Relaxed structures: Fm-3m Au(111) on Pnma CaSnO3(001)

12 cells of Au(111) on 2 of CaSnO3(001), with [10-1] along [100]; the film is strained by +4.4% and −2.3% in the plane and −1.4% along its normal. The learned potential PET-MAD placed the film on the substrate, for up to three pairs of terminations. DFT then relaxed up to 6 Å on each side of the interface, with the rest of the substrate held and the rest of the film rigid, and the same atoms of each slab alone.

The interface (Au60Ca28O84Sn28), relaxed in r2SCAN+rVV10:
200
Lattice="5.6828 0 0 0 15.7708 0 0 0 43.2" pbc="T T F"
O 1.856 0.077 6.734
O 1.857 3.865 6.734
O 1.856 7.962 6.734
O 1.857 11.751 6.734
O 5.346 5.914 6.948
O 5.346 13.799 6.948
Ca 2.968 5.916 7.214
Ca 2.968 13.802 7.214
Ca 2.935 1.973 7.483
Ca 2.935 9.859 7.483
O 5.314 1.972 7.744
Sn 0.146 4.022 7.678
Sn 0.145 7.806 7.676
O 5.314 9.857 7.744
Sn 0.146 11.907 7.678
Sn 0.145 15.691 7.676
O 3.999 4.301 8.661
O 4.001 7.527 8.661
O 3.999 12.187 8.661
O 4.001 15.412 8.661
O 1.009 4.285 9.473
O 1.01 7.541 9.472
O 1.009 12.17 9.473
O 1.01 15.426 9.472
O 2.567 1.97 9.755
O 2.567 9.856 9.755
Sn 2.828 3.944 10.347
Sn 2.829 7.883 10.347
Sn 2.828 11.829 10.347
Sn 2.829 15.769 10.347
Ca 0.265 1.972 10.442
Ca 5.336 5.914 10.361
Ca 0.265 9.857 10.442
Ca 5.336 13.8 10.361
O 3.052 5.915 10.921
O 3.052 13.8 10.921
O 4.504 0.44 11.473
O 4.503 3.503 11.474
O 4.504 8.325 11.473
O 4.503 11.388 11.474
O 1.7 0.425 12.041
O 1.7 3.517 12.041
O 1.7 8.311 12.041
O 1.7 11.403 12.041
O 0.218 5.914 12.558
O 0.218 13.799 12.558
Sn 0 0 13.128
Ca 3.147 1.971 13.051
Sn 0 3.943 13.128
Sn 0 7.885 13.128
Ca 3.147 9.857 13.051
Sn 0 11.828 13.128
Ca 2.535 5.914 13.205
Ca 2.535 13.799 13.205
O 5.465 1.971 13.698
O 5.465 9.857 13.698
O 3.982 4.368 14.215
O 3.982 7.46 14.215
O 3.982 12.254 14.215
O 3.982 15.345 14.215
O 1.141 4.368 14.796
O 1.141 7.46 14.796
O 1.141 12.254 14.796
O 1.141 15.345 14.796
O 2.624 1.971 15.313
O 2.624 9.857 15.313
Ca 5.377 5.914 15.806
Ca 5.377 13.799 15.806
Sn 2.841 0 15.883
Sn 2.841 3.943 15.883
Sn 2.841 7.885 15.883
Sn 2.841 11.828 15.883
Ca 0.306 1.971 15.96
Ca 0.306 9.857 15.96
O 3.059 5.914 16.453
O 3.059 13.799 16.453
O 4.542 0.425 16.97
O 4.542 3.517 16.97
O 4.542 8.311 16.97
O 4.542 11.403 16.97
O 1.7 0.425 17.551
O 1.7 3.517 17.551
O 1.7 8.311 17.551
O 1.7 11.403 17.551
O 0.218 5.914 18.068
O 0.218 13.799 18.068
Sn 0 0 18.638
Ca 3.147 1.971 18.561
Sn 0 3.943 18.638
Sn 0 7.885 18.638
Ca 3.147 9.857 18.561
Sn 0 11.828 18.638
Ca 2.535 5.914 18.715
Ca 2.535 13.799 18.715
O 5.465 1.971 19.208
O 5.465 9.857 19.208
O 3.982 4.368 19.725
O 3.982 7.46 19.725
O 3.982 12.254 19.725
O 3.982 15.345 19.725
O 1.151 4.381 20.298
O 1.15 7.46 20.306
O 1.149 12.252 20.307
O 1.153 15.334 20.296
O 2.602 1.974 20.826
O 2.613 9.858 20.829
Ca 5.375 5.909 21.285
Ca 5.377 13.807 21.286
Sn 2.835 0.007 21.394
Sn 2.832 3.939 21.395
Sn 2.849 7.893 21.39
Sn 2.851 11.824 21.392
Ca 0.3 1.974 21.468
Ca 0.315 9.862 21.452
O 3.072 5.917 21.944
O 3.074 13.8 21.944
O 4.564 0.412 22.413
O 4.559 3.536 22.414
O 4.582 8.305 22.412
O 4.581 11.412 22.419
O 1.655 0.435 23.07
O 1.65 3.518 23.075
O 1.706 8.304 23.089
O 1.706 11.412 23.089
O 0.277 5.916 23.581
O 0.282 13.802 23.575
Ca 3.077 1.973 24.144
Sn 5.599 3.962 24.138
Sn 5.651 7.875 24.119
Ca 3.138 9.862 24.145
Sn 5.656 11.846 24.128
Sn 5.611 15.757 24.136
Ca 2.586 5.937 24.161
Ca 2.591 13.779 24.162
O 5.456 1.976 24.699
O 5.532 9.856 24.688
O 3.751 4.194 24.95
O 3.764 15.521 24.944
O 3.844 7.637 24.973
O 3.849 12.088 24.977
Au 0.685 4.55 26.807
Au 1.088 7.308 26.761
Au 1.092 12.392 26.753
Au 0.784 15.155 26.769
Au 2.038 1.935 27.144
Au 4.965 1.969 27.091
Au 3.474 4.425 27.092
Au 3.929 7.27 27.093
Au 5.409 9.828 27.088
Au 3.931 12.336 27.12
Au 3.599 15.216 27.072
Au 2.503 9.837 27.188
Au 0.046 6.092 29.244
Au 1.706 13.988 29.24
Au 2.898 6.109 29.346
Au 4.558 13.991 29.344
Au 0.335 0.79 29.384
Au 3.175 0.84 29.434
Au 4.522 3.475 29.431
Au 1.652 3.554 29.388
Au 1.409 8.638 29.411
Au 4.271 8.772 29.416
Au 0.125 11.408 29.362
Au 2.938 11.414 29.467
Au 0.17 2.516 31.702
Au 3.011 2.516 31.702
Au 1.591 5.144 31.702
Au 4.432 5.144 31.702
Au 0.17 7.773 31.702
Au 3.011 7.773 31.702
Au 1.591 10.401 31.702
Au 4.432 10.401 31.702
Au 0.17 13.03 31.702
Au 3.011 13.03 31.702
Au 1.591 15.658 31.702
Au 4.432 15.658 31.702
Au 1.592 1.579 34.034
Au 4.433 1.579 34.034
Au 0.171 4.207 34.034
Au 3.012 4.207 34.034
Au 1.592 6.836 34.034
Au 4.433 6.836 34.034
Au 0.171 9.464 34.034
Au 3.012 9.464 34.034
Au 1.592 12.093 34.034
Au 4.433 12.093 34.034
Au 0.171 14.721 34.034
Au 3.012 14.721 34.034
Au 0.174 0.636 36.415
Au 3.016 0.636 36.415
Au 1.595 3.265 36.415
Au 4.436 3.265 36.415
Au 0.174 5.893 36.415
Au 3.016 5.893 36.415
Au 1.595 8.522 36.415
Au 4.436 8.522 36.415
Au 0.174 11.15 36.415
Au 3.016 11.15 36.415
Au 1.595 13.779 36.415
Au 4.436 13.779 36.415

The strained slab of Fm-3m Au(111) alone (Au60), relaxed in r2SCAN+rVV10:
60
Lattice="5.6828 0 0 0 15.7708 0 0 0 23.04" pbc="T T F"
Au 1.6 1.801 6.854
Au 4.441 1.801 6.854
Au 0.179 4.43 6.854
Au 3.021 4.43 6.854
Au 1.6 7.058 6.854
Au 4.441 7.058 6.854
Au 0.179 9.687 6.854
Au 3.021 9.687 6.854
Au 1.6 12.315 6.854
Au 4.441 12.315 6.854
Au 0.179 14.944 6.854
Au 3.021 14.944 6.854
Au 0.177 0.853 9.206
Au 3.018 0.853 9.206
Au 1.597 3.482 9.206
Au 4.439 3.482 9.206
Au 0.177 6.11 9.206
Au 3.018 6.11 9.206
Au 1.597 8.739 9.206
Au 4.439 8.739 9.206
Au 0.177 11.367 9.206
Au 3.018 11.367 9.206
Au 1.597 13.996 9.206
Au 4.439 13.996 9.206
Au 0.175 2.536 11.52
Au 3.017 2.536 11.52
Au 1.596 5.164 11.52
Au 4.437 5.164 11.52
Au 0.175 7.793 11.52
Au 3.017 7.793 11.52
Au 1.596 10.421 11.52
Au 4.437 10.421 11.52
Au 0.175 13.05 11.52
Au 3.017 13.05 11.52
Au 1.596 15.678 11.52
Au 4.437 15.678 11.52
Au 1.597 1.599 13.851
Au 4.438 1.599 13.851
Au 0.176 4.227 13.851
Au 3.018 4.227 13.851
Au 1.597 6.856 13.851
Au 4.438 6.856 13.851
Au 0.176 9.484 13.851
Au 3.018 9.484 13.851
Au 1.597 12.113 13.851
Au 4.438 12.113 13.851
Au 0.176 14.741 13.851
Au 3.018 14.741 13.851
Au 0.179 0.656 16.232
Au 3.021 0.656 16.232
Au 1.6 3.285 16.232
Au 4.441 3.285 16.232
Au 0.179 5.913 16.232
Au 3.021 5.913 16.232
Au 1.6 8.542 16.232
Au 4.441 8.542 16.232
Au 0.179 11.17 16.232
Au 3.021 11.17 16.232
Au 1.6 13.799 16.232
Au 4.441 13.799 16.232
